Relaxed point defects in Ge2As2Se5 (P-3m1)

Each is one defect in a periodic cell, named by the atoms that it adds and removes. Nearby atoms may have rearranged, and its site needn't be the most stable one. Unless it was free, the lattice is the bulk crystal's, which may come from another functional.

Ge in place of one As atom (As13Ge15Se35, charge -1), relaxed in r2SCAN+rVV10:
63
Lattice="7.698 6.6667 0 -1.9245 10 0 0 0 15.8191" pbc="T T T"
Ge 0.008 2.2 1.697
Ge 1.932 5.543 1.672
Ge 5.779 5.536 1.693
Ge -0.005 8.863 1.697
Ge 3.872 8.873 1.718
Ge 1.907 12.178 1.705
Ge 5.759 12.223 1.706
Se 0.011 4.422 3.283
Se 3.858 4.438 3.277
Se 1.922 7.76 3.277
Se 5.771 7.772 3.281
Se 0.012 11.089 3.266
Se 3.856 11.102 3.26
Se 5.766 14.421 3.261
As 1.855 3.297 5.066
As 3.876 6.59 5.084
As 0.028 6.676 5.096
As 1.931 9.942 5.1
As 5.797 9.982 5.082
As 3.825 13.322 5.101
Ge 5.765 16.637 5.059
Se 1.94 5.522 6.45
Se 0.021 2.277 6.475
Se 5.715 5.491 6.493
Se 0.118 8.828 6.484
Se 3.921 8.862 6.459
Se 1.944 12.166 6.464
Se 5.795 12.227 6.466
Se 5.752 7.804 9.343
Se -0.031 11.135 9.346
Se 5.738 14.485 9.342
Se -0.034 4.493 9.364
Se 3.798 4.458 9.364
Se 1.917 7.79 9.365
Se 3.822 11.139 9.355
As 0.006 0.029 10.757
As 1.933 3.36 10.767
As 0.006 6.688 10.77
As 3.844 6.698 10.762
As 1.935 10.028 10.769
As 5.778 10.028 10.761
As 3.859 13.368 10.764
Se -0.011 2.238 12.507
Se 1.922 5.574 12.495
Se 5.776 5.561 12.504
Se 0.005 8.913 12.5
Se 3.85 8.903 12.496
Se 1.925 12.24 12.492
Se 5.774 12.238 12.495
Ge 3.852 4.465 14.149
Ge 1.912 7.791 14.149
Ge 5.775 7.805 14.135
Ge -0.003 11.119 14.139
Ge 5.759 14.465 14.139
Ge -0.007 4.456 14.151
Ge 3.842 11.121 14.151
Se 1.921 3.338 15.791
Se 0.006 6.669 15.788
Se 3.844 6.665 15.791
Se -1.921 10.001 15.795
Se 1.917 10.012 15.787
Se 5.766 9.99 15.783
Se 3.861 13.341 15.786
